Relaxed structures from a DFT study of the gas-phase silylation GeCl4 + Si2H6 → GeCl3SiH3 + SiH3Cl

They can include metastable forms and fragments. Learned potentials proposed many of the starting structures.

A free molecule (3 Cl, 1 Ge, 3 H and 1 Si atoms, singlet), relaxed in ωB97X-D3(BJ):
8
pbc="F F F"
Si -0.44 0.614 -1.075
H 0.542 1.668 -1.418
H -1.763 1.192 -0.745
H -0.545 -0.398 -2.152
Ge 0.351 -0.49 0.857
Cl -0.968 -2.048 1.483
Cl 2.263 -1.388 0.542
Cl 0.559 0.849 2.507
